Relaxed structures: I41/a SrZnF4(112) on R-3m RbLuO2(10-14)

1 cell of SrZnF4(112) on 2 of RbLuO2(10-14), with [11-1] along [1-210]; the film is strained by −1.9% and −2.9% in the plane and +2.8% along its normal. The learned potential PET-MAD placed the film on the substrate, for up to three pairs of terminations. DFT then relaxed up to 6 Å on each side of the interface, with the rest of the substrate held and the rest of the film rigid, and the same atoms of each slab alone.

The interface (48 F, 16 Lu, 32 O, 16 Rb, 12 Sr and 12 Zn atoms), relaxed in r2SCAN+rVV10:
136
Lattice="6.7329 0 0 0 7.5262 0 0 0 51.84" pbc="T T F"
Rb 1.688 4.44 6.511
Rb 5.055 4.44 6.511
O 3.365 6.816 6.844
O 6.731 6.816 6.844
Lu 1.682 0.636 7.135
Lu 5.048 0.636 7.135
O 0.001 2.181 7.233
O 3.367 2.181 7.233
O 1.683 0.789 9.261
O 5.05 0.789 9.261
Rb 0.002 5.937 9.446
Rb 3.368 5.937 9.446
Lu -0.001 2.297 9.455
Lu 3.366 2.297 9.455
O 1.683 3.724 9.736
O 5.05 3.724 9.736
O 0 2.307 11.734
O 3.366 2.307 11.734
Lu 1.683 3.76 11.992
Lu 5.05 3.76 11.992
Rb 1.683 7.523 11.992
Rb 5.05 7.523 11.992
O 0 5.214 12.25
O 3.366 5.214 12.25
O 1.683 3.813 14.23
O 5.05 3.813 14.23
Rb 0 1.503 14.488
Rb 3.366 1.503 14.488
Lu 0 5.266 14.488
Lu 3.366 5.266 14.488
O 1.683 6.719 14.747
O 5.05 6.719 14.747
O 0 5.318 16.727
O 3.366 5.318 16.727
Rb 1.683 3.009 16.985
Rb 5.05 3.009 16.985
Lu 1.683 6.772 16.985
Lu 5.05 6.772 16.985
O 0 0.699 17.243
O 3.366 0.699 17.243
O 1.683 6.824 19.223
O 5.05 6.824 19.223
Lu 0 0.751 19.481
Lu 3.366 0.751 19.481
Rb 0 4.515 19.481
Rb 3.366 4.515 19.481
O 1.683 2.205 19.739
O 5.05 2.205 19.739
O 0.009 0.808 21.716
O 3.363 0.807 21.721
Lu 1.696 2.217 21.966
Lu 5.046 2.228 21.976
Rb 1.699 6.081 22.006
Rb 5.031 6.118 22.109
O 0.001 3.739 22.202
O 3.377 3.693 22.242
O 5.101 2.318 24.142
O 1.644 2.319 24.222
Lu 0.045 3.796 24.29
Lu 3.358 3.748 24.416
O 1.722 5.156 24.581
Rb 6.681 0.072 24.812
Rb 3.295 0.131 24.931
O 5.097 5.025 25.064
F 3.397 3.083 26.545
F 1.294 0.263 27.136
Sr 5.028 4.593 27.463
F 0.73 4.703 27.516
F 3.729 6.744 27.564
F 5.93 2.158 27.701
Sr 1.607 2.508 27.907
Zn 1.837 6.183 28.022
Zn 5.006 0.634 28.358
F 6.008 6.615 28.749
F 3.483 1.533 29.017
F 2.942 4.473 29.041
F 1.724 6.731 29.897
F 5.67 4.109 30.178
F 1.326 2.437 30.395
F 5.48 0.998 30.687
Zn 3.013 4.456 30.964
Sr 6.405 6.267 31.136
Sr 3.005 0.765 31.226
Zn 6.333 2.663 31.234
F 4.002 6.054 31.414
F 3.768 2.979 31.969
F 1.372 4.736 31.981
F 0.963 0.48 32.457
F 6.312 2.914 33.138
F 3.629 0.421 33.559
F 6.018 6.154 33.622
F 3.329 4.861 34.159
Zn 0.872 0.712 34.358
Sr 4.268 2.626 34.438
Sr 0.945 4.532 34.44
Zn 4.339 6.448 34.521
F 1.885 2.295 34.726
F 5.929 1.006 35.26
F 1.58 6.739 35.32
F 5.634 4.243 35.743
F 4.25 6.677 36.423
F 1.567 4.184 36.844
F 3.955 2.39 36.907
F 1.267 1.097 37.445
Zn 5.543 4.475 37.643
Sr 5.616 0.768 37.725
Sr 2.206 6.389 37.724
Zn 2.277 2.685 37.806
F 6.556 6.058 38.011
F 3.867 4.769 38.545
F 6.251 2.976 38.605
F 3.572 0.48 39.028
F 2.188 2.914 39.709
F 6.238 0.421 40.129
F 1.893 6.154 40.193
F 5.923 4.89 40.746
Zn 3.429 0.671 40.947
Sr 0.135 2.664 40.964
Sr 3.537 4.503 41.03
Zn 0.245 6.465 41.137
F 4.47 2.258 41.326
F 1.717 0.974 41.788
F 4.104 6.673 41.894
F 1.477 4.464 42.346
F 6.681 6.854 42.99
F 6.582 2.622 43.354
F 4.159 4.116 43.487
F 3.606 1.033 43.748
Zn 4.815 2.455 44.154
Sr 1.283 0.894 44.306
Zn 1.287 4.511 44.29
Sr 4.68 6.388 44.274
F 2.28 6.177 44.741
F 2.137 3.003 45.079
F 6.36 4.922 45.119
F 5.701 1.037 45.26

The slab of R-3m RbLuO2(10-14) alone (16 Lu, 32 O and 16 Rb atoms), relaxed in r2SCAN+rVV10:
64
Lattice="6.7329 0 0 0 7.5262 0 0 0 32" pbc="T T F"
Rb 1.688 4.44 6.763
Rb 5.055 4.44 6.763
O 3.365 6.816 7.096
O 6.731 6.816 7.096
Lu 1.682 0.636 7.388
Lu 5.048 0.636 7.388
O 0.001 2.181 7.485
O 3.367 2.181 7.485
O 1.683 0.789 9.513
O 5.05 0.789 9.513
Lu -0.001 2.297 9.708
Lu 3.366 2.297 9.708
Rb 0.002 5.937 9.698
Rb 3.368 5.937 9.698
O 1.683 3.724 9.988
O 5.05 3.724 9.988
O 0 2.307 11.986
O 3.366 2.307 11.986
Lu 1.683 3.76 12.244
Lu 5.05 3.76 12.244
Rb 1.683 7.523 12.244
Rb 5.05 7.523 12.244
O 0 5.214 12.502
O 3.366 5.214 12.502
O 1.683 3.813 14.482
O 5.05 3.813 14.482
Rb 0 1.503 14.741
Rb 3.366 1.503 14.741
Lu 0 5.266 14.741
Lu 3.366 5.266 14.741
O 1.683 6.719 14.999
O 5.05 6.719 14.999
O 0 5.318 16.979
O 3.366 5.318 16.979
Rb 1.683 3.009 17.237
Rb 5.05 3.009 17.237
Lu 1.683 6.772 17.237
Lu 5.05 6.772 17.237
O 0 0.699 17.495
O 3.366 0.699 17.495
O 1.683 6.824 19.475
O 5.05 6.824 19.475
Lu 0 0.751 19.734
Lu 3.366 0.751 19.734
Rb 0 4.515 19.734
Rb 3.366 4.515 19.734
O 1.683 2.205 19.992
O 5.05 2.205 19.992
O 0 0.807 21.973
O 3.366 0.807 21.973
Lu 1.683 2.215 22.231
Lu 5.05 2.214 22.231
Rb 1.683 6.096 22.248
Rb 5.05 6.095 22.246
O 0 3.706 22.448
O 3.366 3.706 22.448
O 1.683 2.346 24.453
O 5.05 2.346 24.453
Lu 0 3.852 24.541
Lu 3.366 3.852 24.541
O 1.683 5.192 24.839
O 5.05 5.192 24.838
Rb 0 0.077 25.114
Rb 3.366 0.078 25.108

The strained slab of I41/a SrZnF4(112) alone (48 F, 12 Sr and 12 Zn atoms), relaxed in r2SCAN+rVV10:
72
Lattice="6.7329 0 0 0 7.5262 0 0 0 32" pbc="T T F"
F 4.196 2.315 6.85
F 1.027 0.349 7.035
F 3.534 5.965 6.966
F 0.883 4.715 7.367
Sr 1.881 2.473 7.787
Sr 5.214 4.488 7.807
Zn 1.889 6.37 7.824
Zn 5.084 0.9 7.967
F 6.294 2.328 8.331
F 5.725 6.752 8.612
F 3.304 0.722 8.729
F 3.208 4.054 9.099
F 1.683 6.424 9.765
F 5.783 4.201 10.195
F 1.445 2.385 10.289
F 5.424 1.093 10.733
Zn 2.921 4.416 10.963
Sr 3.021 0.685 11.121
Zn 6.465 2.675 11.139
Sr 6.352 6.373 11.064
F 3.968 5.992 11.357
F 1.27 4.721 11.908
F 3.652 2.921 11.952
F 0.967 0.462 12.371
F 6.316 2.896 13.051
F 3.633 0.402 13.472
F 6.021 6.135 13.535
F 3.333 4.842 14.073
Zn 0.876 0.694 14.271
Sr 4.272 2.608 14.352
Sr 0.949 4.513 14.353
Zn 4.343 6.43 14.434
F 1.889 2.277 14.64
F 5.933 0.988 15.173
F 1.583 6.721 15.234
F 5.638 4.225 15.656
F 4.253 6.659 16.337
F 3.959 2.372 16.821
F 1.571 4.165 16.758
F 1.271 1.079 17.358
Sr 5.62 0.75 17.639
Zn 5.547 4.457 17.557
Sr 2.21 6.371 17.637
Zn 2.281 2.667 17.72
F 6.56 6.04 17.925
F 6.254 2.958 18.519
F 3.871 4.751 18.459
F 3.576 0.462 18.942
F 2.191 2.896 19.622
F 6.242 0.402 20.043
F 1.897 6.135 20.106
F 5.927 4.872 20.659
Zn 3.433 0.653 20.86
Sr 0.139 2.646 20.878
Sr 3.541 4.484 20.944
Zn 0.249 6.447 21.051
F 4.474 2.24 21.24
F 1.721 0.955 21.702
F 4.108 6.655 21.807
F 1.481 4.446 22.259
F 6.685 6.836 22.904
F 6.586 2.604 23.268
F 4.163 4.098 23.4
F 3.61 1.015 23.662
Zn 4.819 2.437 24.068
Sr 1.287 0.876 24.219
Zn 1.291 4.492 24.204
Sr 4.684 6.37 24.188
F 2.284 6.159 24.655
F 2.141 2.985 24.993
F 6.364 4.904 25.032
F 5.705 1.019 25.173
